Relaxed structures from a DFT study of HNMe2 adsorbed on bare Cu(111)

They can include metastable forms and reference structures, such as a clean host or a free molecule. Learned potentials proposed many of the starting structures, and made any amorphous part.

A slab (C2Cu64H7N), relaxed in r2SCAN+rVV10 with the first 32 atoms held:
74
Lattice="10.07 0 0 -5.035 8.7209 0 0 0 27" pbc="T T F"
Cu 0 1.454 5
Cu 2.518 1.454 5
Cu 5.035 1.454 5
Cu 7.553 1.454 5
Cu -1.259 3.634 5
Cu 1.259 3.634 5
Cu 3.776 3.634 5
Cu 6.294 3.634 5
Cu -2.518 5.814 5
Cu 0 5.814 5
Cu 2.518 5.814 5
Cu 5.035 5.814 5
Cu -3.776 7.994 5
Cu -1.259 7.994 5
Cu 1.259 7.994 5
Cu 3.776 7.994 5
Cu 1.259 0.727 7.056
Cu 3.776 0.727 7.056
Cu 6.294 0.727 7.056
Cu 8.811 0.727 7.056
Cu 0 2.907 7.056
Cu 2.518 2.907 7.056
Cu 5.035 2.907 7.056
Cu 7.553 2.907 7.056
Cu -1.259 5.087 7.056
Cu 1.259 5.087 7.056
Cu 3.776 5.087 7.056
Cu 6.294 5.087 7.056
Cu -2.518 7.267 7.056
Cu 0 7.267 7.056
Cu 2.518 7.267 7.056
Cu 5.035 7.267 7.056
Cu 2.478 0.019 9.088
Cu 4.999 0.021 9.09
Cu 7.52 0.021 9.09
Cu 10.032 0.02 9.093
Cu 1.221 2.2 9.088
Cu 3.74 2.2 9.097
Cu 6.258 2.201 9.1
Cu 8.776 2.199 9.092
Cu -0.038 4.403 9.131
Cu 2.483 4.381 9.089
Cu 4.999 4.382 9.097
Cu 7.515 4.38 9.091
Cu -1.277 6.55 9.132
Cu 1.204 6.552 9.127
Cu 3.741 6.564 9.089
Cu 6.257 6.563 9.09
Cu -0.046 1.476 11.123
Cu 2.47 1.479 11.13
Cu 4.989 1.484 11.133
Cu 7.508 1.478 11.135
Cu -1.323 3.643 11.107
Cu 1.231 3.64 11.1
Cu 3.735 3.658 11.13
Cu 6.243 3.658 11.135
Cu -2.588 5.832 11.107
Cu 2.498 5.837 11.103
Cu 4.989 5.842 11.133
Cu -3.825 8.021 11.121
Cu -1.312 8.046 11.101
Cu 1.223 8.043 11.102
Cu 3.732 8.02 11.13
Cu -0.047 5.837 11.312
N 0.055 5.907 13.424
H 0.913 6.443 13.542
H -1.095 7.658 13.648
H 1.122 4.105 13.653
H -0.63 3.974 13.872
H -1.983 6.142 13.866
C 0.243 4.599 14.072
C -1.039 6.652 14.069
H 0.366 4.707 15.157
H -0.89 6.716 15.153

A slab (C2Cu64H7N), relaxed in r2SCAN+rVV10 with the first 32 atoms held:
74
Lattice="10.07 0 0 -5.035 8.7209 0 0 0 27" pbc="T T F"
Cu 0 1.454 5
Cu 2.518 1.454 5
Cu 5.035 1.454 5
Cu 7.553 1.454 5
Cu -1.259 3.634 5
Cu 1.259 3.634 5
Cu 3.776 3.634 5
Cu 6.294 3.634 5
Cu -2.518 5.814 5
Cu 0 5.814 5
Cu 2.518 5.814 5
Cu 5.035 5.814 5
Cu -3.776 7.994 5
Cu -1.259 7.994 5
Cu 1.259 7.994 5
Cu 3.776 7.994 5
Cu 1.259 0.727 7.056
Cu 3.776 0.727 7.056
Cu 6.294 0.727 7.056
Cu 8.811 0.727 7.056
Cu 0 2.907 7.056
Cu 2.518 2.907 7.056
Cu 5.035 2.907 7.056
Cu 7.553 2.907 7.056
Cu -1.259 5.087 7.056
Cu 1.259 5.087 7.056
Cu 3.776 5.087 7.056
Cu 6.294 5.087 7.056
Cu -2.518 7.267 7.056
Cu 0 7.267 7.056
Cu 2.518 7.267 7.056
Cu 5.035 7.267 7.056
Cu 2.481 0.02 9.096
Cu 4.998 0.021 9.099
Cu 7.515 0.02 9.098
Cu 10.033 0.02 9.097
Cu 1.222 2.203 9.101
Cu 3.74 2.201 9.097
Cu 6.257 2.201 9.097
Cu 8.774 2.203 9.102
Cu -0.037 4.379 9.108
Cu 2.478 4.38 9.101
Cu 4.999 4.383 9.093
Cu 7.518 4.38 9.101
Cu -1.298 6.563 9.09
Cu 1.225 6.565 9.09
Cu 3.742 6.563 9.095
Cu 6.255 6.562 9.094
Cu -0.047 1.473 11.124
Cu 2.477 1.474 11.124
Cu 4.989 1.479 11.131
Cu 7.501 1.476 11.127
Cu -1.309 3.657 11.146
Cu 1.218 3.655 11.143
Cu 3.737 3.661 11.123
Cu 6.242 3.66 11.124
Cu -2.566 5.849 11.118
Cu 2.474 5.848 11.119
Cu 4.989 5.841 11.127
Cu -0.045 5.859 11.105
Cu -3.822 8.02 11.13
Cu -1.305 8.021 11.133
Cu 1.212 8.022 11.135
Cu 3.73 8.021 11.132
H 1.209 3.647 13.26
H -1.274 3.795 13.271
H 0.097 5.846 13.8
C 1.203 4.194 14.245
C -1.196 4.337 14.256
H 2.121 4.779 14.296
H -2.036 5.028 14.312
N 0.05 5.032 14.407
H 1.221 3.421 15.017
H -1.299 3.573 15.029

A slab (C2Cu64H7N), relaxed in rev-vdW-DF2 with the first 32 atoms held:
74
Lattice="10.204 0 0 -5.102 8.8369 0 0 0 27.3591" pbc="T T F"
Cu 0 1.473 5.066
Cu 2.551 1.473 5.066
Cu 5.102 1.473 5.066
Cu 7.653 1.473 5.066
Cu -1.276 3.682 5.066
Cu 1.276 3.682 5.066
Cu 3.826 3.682 5.066
Cu 6.378 3.682 5.066
Cu -2.551 5.891 5.066
Cu 0 5.891 5.066
Cu 2.551 5.891 5.066
Cu 5.102 5.891 5.066
Cu -3.826 8.1 5.066
Cu -1.276 8.1 5.066
Cu 1.276 8.1 5.066
Cu 3.826 8.1 5.066
Cu 1.276 0.737 7.15
Cu 3.826 0.737 7.15
Cu 6.378 0.737 7.15
Cu 8.928 0.737 7.15
Cu 0 2.946 7.15
Cu 2.551 2.946 7.15
Cu 5.102 2.946 7.15
Cu 7.653 2.946 7.15
Cu -1.276 5.155 7.15
Cu 1.276 5.155 7.15
Cu 3.826 5.155 7.15
Cu 6.378 5.155 7.15
Cu -2.551 7.364 7.15
Cu 0 7.364 7.15
Cu 2.552 7.364 7.15
Cu 5.102 7.364 7.15
Cu 2.514 0.018 9.205
Cu 5.07 0.02 9.207
Cu 7.625 0.019 9.207
Cu 10.17 0.018 9.213
Cu 1.241 2.227 9.205
Cu 3.793 2.228 9.215
Cu 6.345 2.229 9.217
Cu 8.897 2.227 9.209
Cu 2.52 4.438 9.206
Cu 5.069 4.439 9.216
Cu 7.618 4.438 9.209
Cu 1.223 6.637 9.248
Cu 3.795 6.649 9.207
Cu 6.345 6.649 9.208
Cu -0.035 4.461 9.25
Cu -1.289 6.634 9.251
Cu 1.254 3.686 11.244
Cu 2.537 5.912 11.25
Cu 1.247 8.146 11.248
Cu -1.323 8.15 11.242
Cu -0.039 1.493 11.271
Cu 2.509 1.496 11.278
Cu 5.062 1.501 11.279
Cu 7.614 1.495 11.282
Cu -1.334 3.688 11.251
Cu 3.79 3.704 11.28
Cu 6.333 3.704 11.283
Cu -2.614 5.908 11.257
Cu 5.062 5.917 11.282
Cu -3.868 8.124 11.271
Cu 3.788 8.123 11.279
Cu -0.043 5.911 11.475
N 0.097 5.975 13.617
H 1.047 6.356 13.706
H -0.729 7.912 13.829
H 0.85 4.011 13.853
H -0.908 4.183 14.093
H -1.868 6.568 14.102
C 0.067 4.655 14.278
C -0.838 6.911 14.272
H 0.221 4.75 15.369
H -0.651 6.969 15.36

A slab (C2Cu64H7N), relaxed in vdW-DF2 with the first 32 atoms held:
74
Lattice="10.6168 0 0 -5.3084 9.1944 0 0 0 28.4661" pbc="T T F"
Cu 0 1.533 5.271
Cu 2.655 1.533 5.271
Cu 5.308 1.533 5.271
Cu 7.963 1.533 5.271
Cu -1.327 3.831 5.271
Cu 1.327 3.831 5.271
Cu 3.981 3.831 5.271
Cu 6.636 3.831 5.271
Cu -2.655 6.13 5.271
Cu 0 6.13 5.271
Cu 2.655 6.13 5.271
Cu 5.308 6.13 5.271
Cu -3.981 8.428 5.271
Cu -1.327 8.428 5.271
Cu 1.327 8.428 5.271
Cu 3.981 8.428 5.271
Cu 1.327 0.766 7.439
Cu 3.981 0.766 7.439
Cu 6.636 0.766 7.439
Cu 9.289 0.766 7.439
Cu 0 3.065 7.439
Cu 2.655 3.065 7.439
Cu 5.308 3.065 7.439
Cu 7.963 3.065 7.439
Cu -1.327 5.363 7.439
Cu 1.327 5.363 7.439
Cu 3.981 5.363 7.439
Cu 6.636 5.363 7.439
Cu -2.655 7.662 7.439
Cu 0 7.662 7.439
Cu 2.655 7.662 7.439
Cu 5.308 7.662 7.439
Cu 2.626 0.012 9.572
Cu 5.288 0.013 9.576
Cu 7.944 0.012 9.577
Cu 10.592 0.012 9.584
Cu 1.301 2.309 9.572
Cu 3.957 2.312 9.585
Cu 6.612 2.313 9.588
Cu 9.269 2.31 9.578
Cu -0.026 4.639 9.632
Cu 2.633 4.612 9.575
Cu 5.285 4.612 9.587
Cu 7.939 4.61 9.578
Cu -1.328 6.894 9.629
Cu 1.279 6.896 9.63
Cu 3.959 6.912 9.576
Cu 6.612 6.912 9.577
Cu -0.022 1.542 11.737
Cu 2.629 1.544 11.743
Cu 7.941 1.544 11.745
Cu 5.285 1.551 11.744
Cu -1.372 3.823 11.713
Cu 1.327 3.818 11.697
Cu 3.963 3.842 11.743
Cu 6.606 3.842 11.747
Cu -2.707 6.134 11.714
Cu 2.662 6.139 11.71
Cu 5.285 6.145 11.747
Cu -4.007 8.442 11.735
Cu 3.96 8.441 11.744
Cu -1.36 8.474 11.697
Cu 1.316 8.467 11.71
Cu -0.031 6.135 11.975
N 0.101 6.21 14.248
H 0.991 6.699 14.34
H 1.075 4.339 14.477
H -0.957 8.035 14.473
H -0.676 4.304 14.739
H -1.925 6.575 14.736
C 0.235 4.879 14.913
C -0.952 7.036 14.91
H 0.39 4.986 15.993
H -0.78 7.112 15.99
